Li2AgTaSeS3 (Cc)

This crystal was modelled from Li2AgTaS4 (Cmm2; itself a constructed crystal) by replacing 25% of the S by Se in an ordered pattern, then rearranging the Li and Ta atoms into a pattern of space group Cc.

Method
The geometry is from PBEsol (VASP, 520 eV cutoff) under symmetry constraints. Single-point runs followed with the hybrid HSE06 (VASP).

Computing times, on virtual CPUs of a shared Intel Xeon server
Method | k-points | One run
PBEsol (VASP) | 4×4×4 | not given
r2SCAN (GPAW) | 4×4×4 | 6.3 min on 8 CPUs
TM (VASP) | 4×4×4 | not given
PBE0 (VASP) | 2×2×2 | not given
HSE06 (VASP) | 2×2×2 | not given
One run is the wall time to compute the 16-atom cell from scratch, at fixed geometry with those k-points, plus any analysis of its bands, orbitals and charges, which differs between methods.

An atom moved by 2.0 Å as the cell relaxed, so its bonds may not be those that it was built with. The cell's proportions changed by 87% as it relaxed. The formation energy's elemental references include the S8 molecule.

Structure
{"space_group": "Cc (No. 9)", "abc_angstrom": [12.063, 11.203, 6.318], "angles": [90, 101.75, 90], "sites": [["Li", "4a", 0.1982, 0.0641, 0.9443], ["Ta", "4a", 0.27, 0.5583, 0.409], ["Se", "4a", 0.4019, 0.4148, 0.3244], ["S", "4a", 0.3258, 0.2476, 0.8788], ["S", "4a", 0.1764, 0.1224, 0.2834], ["S", "4a", 0.1346, 0.5411, 0.0828], ["Ag", "4a", 0.4897, 0.645, 0.322], ["Li", "4a", 0.2441, 0.2785, 0.4959]]}

Properties
Property | PBEsol | HSE06
Band gap (eV) | 0.82 | 1.51
Formation energy (eV/atom) | −0.755 | n/a
Volume per atom (Å³) | 26.12 | n/a
Harmonic-mean hole mass (m_e) | 1.20 | n/a

In PBEsol the gap is indirect; the valence edge is mainly S p and Ag d; the conduction edge is mainly Ta d. PBE0 typically makes a semiconductor's gap 0.5 eV too wide. The hybrid PBE0 in the program VASP disagrees on the band gap, giving 2.20 eV. PBEsol in the program GPAW has no result, as its relaxation didn't settle in 14 steps. The machine-learned potential PET-OMAD-S+D3(BJ) has no result, as it relaxes the crystal to another structure.

Stability
In PBEsol another ordering, of space group Cm, lies 145 meV/atom lower.